Relaxed surfaces of NaAlO2 (Pna21)

Miller indices refer to the conventional cell with roughly a = 5.4 Å, b = 7.0 Å, c = 5.2 Å. A slab's termination, or an adsorbate's site, needn't be the most stable one. Unless it was free, the lattice is the bulk crystal's, which may come from another functional.

A (100) slab (8 Al, 8 Na and 16 O atoms), relaxed in r2SCAN+rVV10:
32
Lattice="5.1779 0 0 0 7.0051 0 0 0 24.1652" pbc="T T F"
Na 2.567 2.507 7.4
O 4.827 2.289 7.511
O 4.429 6.399 8.283
O 1.795 0.557 8.406
Na 5.154 4.237 8.39
Al 2.758 6.182 8.39
Al 0.055 0.976 8.503
O 2.286 4.57 8.73
O 4.924 1.254 10.249
Al 2.685 4.312 10.47
Na 2.613 1.048 10.58
O 4.398 4.053 10.674
Na 0.01 6.145 10.893
O 1.802 2.999 11.142
Al 0.092 2.648 11.228
O 2.317 5.873 11.209
Al 2.681 6.151 12.937
O 4.906 2.37 12.956
O 4.391 6.501 13.023
Na 2.599 2.643 13.272
O 1.809 0.55 13.492
Na 0.024 4.551 13.585
Al 0.097 0.809 13.695
O 2.335 4.756 13.916
O 4.875 1.067 15.436
Al 2.644 4.478 15.663
Na 2.566 0.734 15.775
Al 0.169 2.68 15.776
O 4.384 4.059 15.759
O 1.84 2.896 15.882
O 2.238 5.791 16.654
Na 5.156 6.01 16.765

A (110) slab (24 Al, 24 Na and 48 O atoms), relaxed in r2SCAN+rVV10 with the first 34 atoms held:
96
Lattice="8.822 0 0 0 10.3558 0 0 0 27.5942" pbc="T T F"
Na 2.791 0.002 11.668
Na 2.791 5.18 11.668
O 2.697 2.877 12.117
O 2.697 8.055 12.117
Al 0.974 2.5 12.194
Al 0.974 7.678 12.194
O 0.809 0.777 12.515
O 0.809 5.955 12.515
Al 5.793 5.089 12.726
Al 5.793 10.267 12.726
O 5.44 3.366 12.802
O 5.44 8.544 12.802
O 4.339 0.777 13.19
O 4.339 5.955 13.19
Al 3.986 2.5 13.266
Al 3.986 7.678 13.266
O 0.147 3.366 13.477
O 0.147 8.544 13.477
Al 8.804 5.089 13.798
Al 8.804 10.267 13.798
O 7.082 0.288 13.875
O 7.082 5.466 13.875
Na 6.988 2.591 14.324
Na 6.988 7.769 14.324
Na 3.004 0.002 14.881
O 3.462 2.877 14.908
Na 3.004 5.18 14.881
O 3.462 8.055 14.908
O 0.755 0.288 15.342
O 0.755 5.466 15.342
Na 1.212 2.591 15.369
Na 1.212 7.769 15.369
Na 6.05 0.002 15.926
Na 6.05 5.18 15.926
Na 8.313 10.337 7.318
O 8.295 2.583 7.779
O 8.28 8.118 7.882
O 6.303 0.661 8.193
O 6.337 5.867 8.226
Al 6.722 2.307 8.295
Al 6.765 7.483 8.319
O 2.248 3.225 8.524
O 2.276 8.408 8.516
Al 2.426 4.884 8.759
Al 2.488 10.057 8.761
O 1.092 0.649 8.872
Al 0.767 2.4 8.932
O 1.095 5.893 8.933
Al 0.774 7.613 8.95
O 5.784 3.275 9.31
O 5.768 8.451 9.306
Al 5.585 5.011 9.529
Al 5.577 10.175 9.548
O 3.855 0.212 9.62
O 3.844 5.338 9.585
Na 3.805 2.5 10.113
Na 3.808 7.613 10.104
O 0.237 2.801 10.573
Na 8.55 5.129 10.632
O 0.237 8.014 10.591
Na 8.565 10.3 10.699
O 6.329 0.294 11.052
O 6.313 5.467 11.056
Na 6.875 2.542 11.358
Na 6.874 7.707 11.366
O 5.97 2.869 16.334
O 5.958 7.985 16.285
Al 4.246 2.507 16.487
Al 4.235 7.645 16.482
O 4.047 0.778 16.662
O 3.992 5.919 16.724
O 8.736 3.335 16.969
Al 0.22 5.059 16.956
O 8.664 8.548 17.015
Al 0.236 10.274 17.037
O 7.596 5.918 17.383
O 7.611 0.825 17.475
Al 7.217 7.653 17.537
Al 7.247 2.57 17.578
O 3.398 8.537 17.708
O 3.425 3.381 17.771
O 1.593 0.259 18.08
Al 3.2 5.128 18.133
Al 3.345 10.281 18.067
O 1.428 5.407 18.174
Na 1.486 2.438 18.462
Na 1.431 7.779 18.546
O 6.886 3.249 19.134
Na 5.984 5.473 19.056
O 6.676 7.887 19.146
Na 6.474 10.166 19.271
O 4.274 0.296 19.474
Na 4.76 2.542 19.624
Na 8.494 4.77 19.624
O 3.893 5.696 19.593
Na 4.503 7.95 19.717

A (011) slab (12 Al, 12 Na and 24 O atoms), relaxed in r2SCAN+rVV10 with the first 16 atoms held:
48
Lattice="5.3625 0 0 0 8.711 0 0 0 26.3135" pbc="T T F"
O 2.031 0.88 11.574
O 0.651 5.236 11.574
Al 0.335 0.395 11.683
Al 2.346 4.75 11.683
O 4.712 1.756 12.222
O 3.332 6.112 12.222
Al 3.016 1.794 12.718
Al 5.027 6.15 12.718
O 2.501 3.464 12.875
O 0.181 7.819 12.875
Na 0.351 3.248 13.679
Na 2.33 7.603 13.679
O 2.862 1.032 14.297
O 5.182 5.388 14.297
Na 5.011 0.327 14.74
Na 3.032 4.682 14.74
O 2.077 3.925 7.424
O 0.604 8.28 7.424
Al 0.481 3.595 7.812
Al 2.2 7.951 7.812
O 3.303 0.471 8.125
O 4.741 4.827 8.125
Al 4.998 0.5 8.521
Al 3.046 4.855 8.521
O 0.155 2.17 8.679
O 2.526 6.525 8.679
Na 2.373 1.997 9.485
Na 0.308 6.352 9.485
O 2.846 4.128 10.118
O 5.198 8.484 10.118
Na 4.967 3.4 10.666
Na 3.077 7.756 10.666
O 0.651 2.152 15.725
O 2.03 6.508 15.725
Al 2.347 1.67 15.853
Al 0.335 6.026 15.853
O 3.331 3.027 16.399
O 4.712 7.382 16.399
O 2.51 0.368 17.022
Al 5.04 3.025 16.956
O 0.171 4.723 17.022
Al 3.004 7.381 16.956
Na 0.371 0.247 17.704
Na 2.31 4.602 17.704
O 5.19 2.247 18.494
O 2.854 6.603 18.494
Na 3.098 1.581 18.816
Na 4.946 5.937 18.816

A (010) slab (8 Al, 8 Na and 16 O atoms), relaxed in r2SCAN+rVV10:
32
Lattice="5.1779 0 0 0 5.3625 0 0 0 27.7405" pbc="T T F"
Na 0.005 2.98 7.526
O 2.293 3.257 7.488
Al 2.757 4.758 8.038
O 4.398 5.23 8.053
O 1.81 0.212 9.213
Al 0.079 0.377 9.491
Na 2.594 2.256 9.473
O 4.895 2.07 9.802
O 4.869 4.754 10.906
Al 0.082 3.054 11.214
Na 2.576 5.034 11.314
O 1.804 2.897 11.556
O 4.394 2.543 12.659
Na 5.168 0.395 12.983
Al 2.672 2.39 12.991
O 2.295 0.7 13.339
O 2.295 3.382 14.402
Al 2.672 5.072 14.75
Na 5.168 3.076 14.757
O 4.394 5.224 15.082
O 1.804 0.216 16.185
Na 2.576 2.353 16.426
Al 0.082 0.373 16.527
O 4.869 2.073 16.834
O 4.895 4.751 17.938
Al 0.079 3.059 18.249
Na 2.594 4.937 18.267
O 1.81 2.894 18.528
Al 2.757 2.076 19.702
O 4.398 2.548 19.687
Na 0.005 0.298 20.215
O 2.293 0.576 20.252

A (110) slab (24 Al, 24 Na and 48 O atoms), relaxed in r2SCAN+rVV10:
96
Lattice="5.1779 0 0 0 17.644 0 0 0 28.0816" pbc="T T F"
Na 5.099 17.04 7.471
O 2.168 17.554 7.584
Na 2.541 15.353 7.802
O 4.847 14.82 7.933
Na 0.055 2.574 8.247
Na 0.113 12.401 8.203
O 2.244 2.642 8.794
Al 2.592 0.87 8.935
O 2.269 11.663 8.984
O 4.342 0.851 9.317
O 4.457 9.712 9.314
O 1.892 5.48 9.447
Al 2.821 10.129 9.41
Al 0.038 14.692 9.605
O 4.429 4.329 9.728
Al 0.252 5.684 9.745
Al 2.688 3.931 9.833
O 1.766 14.339 9.808
Al 2.681 12.939 10.197
O 4.402 13.22 10.221
O 1.88 9.041 10.33
O 1.755 0.323 10.409
Al 0.039 0.063 10.61
O 4.978 7.106 10.586
Al 0.146 8.863 10.566
O 4.841 15.996 10.73
Na 2.685 6.989 10.968
Na 2.547 15.977 11.146
Na 0.015 2.93 11.518
O 2.323 3.6 11.537
Na 0.031 11.876 11.762
O 2.334 12.205 11.796
O 4.899 9.552 12.133
O 4.797 0.82 12.167
Na 2.556 1.294 12.214
Na 2.621 10.058 12.347
Na 0.028 6.087 12.746
Na 5.136 14.88 12.692
Al 2.689 4.263 13.122
O 2.303 6.003 13.101
O 2.279 14.744 13.17
Al 2.679 13.048 13.329
O 4.413 4.107 13.454
O 4.398 12.879 13.706
Al 0.032 0.238 13.77
Al 0.089 9.055 13.791
O 1.753 17.511 13.839
O 1.8 8.697 13.886
O 4.389 7.601 14.195
O 4.342 16.431 14.242
Al 2.677 7.243 14.29
Al 2.621 16.06 14.312
O 1.81 3.419 14.376
O 1.824 12.191 14.627
Al 0.09 3.25 14.752
O 4.868 1.554 14.911
O 4.892 10.295 14.98
Al 0.1 12.035 14.96
Na 2.617 10.211 15.336
Na 2.547 1.418 15.39
Na 0.032 6.24 15.735
O 2.31 6.746 15.948
Na 5.144 15.004 15.868
O 2.208 15.478 15.915
O 4.923 4.093 16.286
Na 2.62 4.422 16.32
O 4.912 12.698 16.545
Na 2.604 13.368 16.564
Na 5.136 0.321 16.935
Na 0.096 9.309 17.114
O 2.252 0.302 17.352
Al 2.735 7.435 17.516
O 2.389 9.192 17.495
Al 2.628 16.235 17.471
O 4.344 15.975 17.673
O 4.469 7.257 17.751
O 1.813 3.078 17.861
Al 0.092 3.359 17.884
Al 0.099 12.367 18.249
O 4.355 1.959 18.273
Al 2.841 10.614 18.337
O 1.84 11.969 18.354
Al 2.627 1.606 18.476
O 4.481 10.818 18.634
Al 0.232 6.169 18.671
O 1.868 6.586 18.768
O 1.753 15.447 18.764
O 4.857 4.635 19.097
Al 0.003 15.428 19.147
O 4.833 13.656 19.287
Na 2.643 13.724 19.835
Na 2.702 3.897 19.878
O 2.258 1.478 20.149
Na 5.13 0.945 20.28
O 4.757 16.388 20.497
Na 2.51 16.902 20.61
